Relaxed structures: Ca2Ag

Films of Ca2Ag with (110) faces were cut to different thicknesses. Each has the bulk's composition, and bare surfaces. The in-plane lattice was held at the bulk's, and all atoms relaxed.

The (110) surface of Ca2Ag (Pnma), 3.5 Å film, relaxed in r2SCAN:
12
Lattice="7.6008 0 0 0 14.6041 0 0 0 15.7466" pbc="T T F"
Ca 5.808 7.102 6.243
Ca 1.821 8.639 6.862
Ag 0.636 5.672 7.542
Ca 6.347 11.438 7.672
Ag 4.988 0.027 7.84
Ca 2.53 2.035 7.783
Ag 0.162 14.577 7.907
Ca 2.62 12.569 7.964
Ca 6.404 3.166 8.075
Ag 4.514 8.932 8.205
Ca 3.329 5.965 8.885
Ca 6.943 7.502 9.504

The (110) surface of Ca2Ag (Pnma), 3.5 Å film, relaxed in PBEsol:
12
Lattice="7.499 0 0 0 14.3419 0 0 0 15.7466" pbc="T T F"
Ca 5.71 6.91 6.278
Ca 1.791 8.43 6.816
Ag 0.645 5.542 7.564
Ca 6.27 11.255 7.643
Ca 2.485 2.031 7.735
Ag 4.911 0.031 7.843
Ag 0.17 14.31 7.904
Ca 2.597 12.311 8.012
Ca 6.31 3.087 8.103
Ag 4.437 8.8 8.183
Ca 3.29 5.912 8.93
Ca 6.87 7.432 9.469

The (110) surface of Ca2Ag (Pnma), 5.3 Å film, relaxed in r2SCAN:
18
Lattice="7.6008 0 0 0 14.6041 0 0 0 17.5209" pbc="T T F"
Ag 4.358 0.523 6.904
Ca 2.098 8.764 7.101
Ca 5.758 12.209 7.105
Ca 2.151 2.677 7.413
Ca 5.844 3.403 7.39
Ca 5.672 7.715 7.733
Ag 7.046 0.541 7.827
Ag 3.31 5.636 7.805
Ca 1.917 13.193 7.905
Ca 0.72 5.891 9.616
Ag 3.192 7.843 9.694
Ag 6.928 12.938 9.716
Ca 4.566 0.413 9.787
Ca 0.486 9.979 10.108
Ca 4.394 10.705 10.131
Ca 0.54 1.462 10.42
Ca 4.48 4.907 10.416
Ag 5.88 7.825 10.617

The (110) surface of Ca2Ag (Pnma), 5.3 Å film, relaxed in PBEsol:
18
Lattice="7.499 0 0 0 14.3419 0 0 0 17.5209" pbc="T T F"
Ag 4.285 0.52 6.922
Ca 2.036 8.541 7.104
Ca 5.692 12.016 7.117
Ca 2.082 2.617 7.419
Ca 5.724 3.36 7.39
Ca 5.577 7.593 7.744
Ag 6.954 0.55 7.835
Ag 3.245 5.531 7.808
Ca 1.906 12.95 7.915
Ca 0.696 5.779 9.606
Ag 3.147 7.721 9.686
Ag 6.856 12.702 9.713
Ca 4.524 0.422 9.777
Ca 0.52 9.788 10.102
Ca 4.377 10.531 10.13
Ca 0.566 1.37 10.417
Ca 4.409 4.845 10.404
Ag 5.816 7.691 10.599

The (110) surface of Ca2Ag (Pnma), 7.1 Å film, relaxed in r2SCAN:
24
Lattice="7.6008 0 0 0 14.6041 0 0 0 19.2953" pbc="T T F"
Ag 2.511 7.095 6.53
Ca 2.656 1.349 6.741
Ca 6.513 2.452 6.683
Ca 5.054 8.69 7.547
Ca 1.364 9.791 7.539
Ag 5.08 14.355 7.492
Ca 3.917 4.877 8.246
Ag 0.151 0.257 8.263
Ca 0.148 5.884 8.376
Ag 2.519 7.618 9.248
Ca 6.415 12.158 9.223
Ca 2.639 13.182 9.307
Ca 5.086 1.422 9.988
Ag 5.207 6.986 10.047
Ca 1.31 2.446 10.073
Ca 7.577 8.72 10.92
Ca 3.808 9.727 11.049
Ag 7.575 14.347 11.032
Ca 2.671 5.914 11.748
Ag 2.645 0.249 11.804
Ca 6.361 4.813 11.756
Ca 1.212 12.152 12.613
Ca 5.07 13.255 12.554
Ag 5.214 7.509 12.766

The (110) surface of Ca2Ag (Pnma), 7.1 Å film, relaxed in PBEsol:
24
Lattice="7.499 0 0 0 14.3419 0 0 0 19.2953" pbc="T T F"
Ag 2.439 6.95 6.546
Ca 6.405 2.413 6.705
Ca 2.602 1.313 6.765
Ag 4.995 14.067 7.505
Ca 4.957 8.534 7.562
Ca 1.323 9.625 7.551
Ag 0.134 0.244 8.268
Ca 3.846 4.793 8.257
Ca 0.132 5.787 8.381
Ag 2.48 7.49 9.251
Ca 6.327 11.932 9.26
Ca 2.595 12.949 9.33
Ca 5.027 1.393 9.966
Ca 1.294 2.41 10.035
Ag 5.141 6.851 10.044
Ca 7.49 8.555 10.914
Ca 3.776 9.549 11.038
Ag 7.488 14.098 11.028
Ca 6.299 4.717 11.744
Ca 2.664 5.808 11.733
Ag 2.627 0.275 11.79
Ca 5.02 13.028 12.53
Ca 1.216 11.929 12.59
Ag 5.182 7.392 12.749
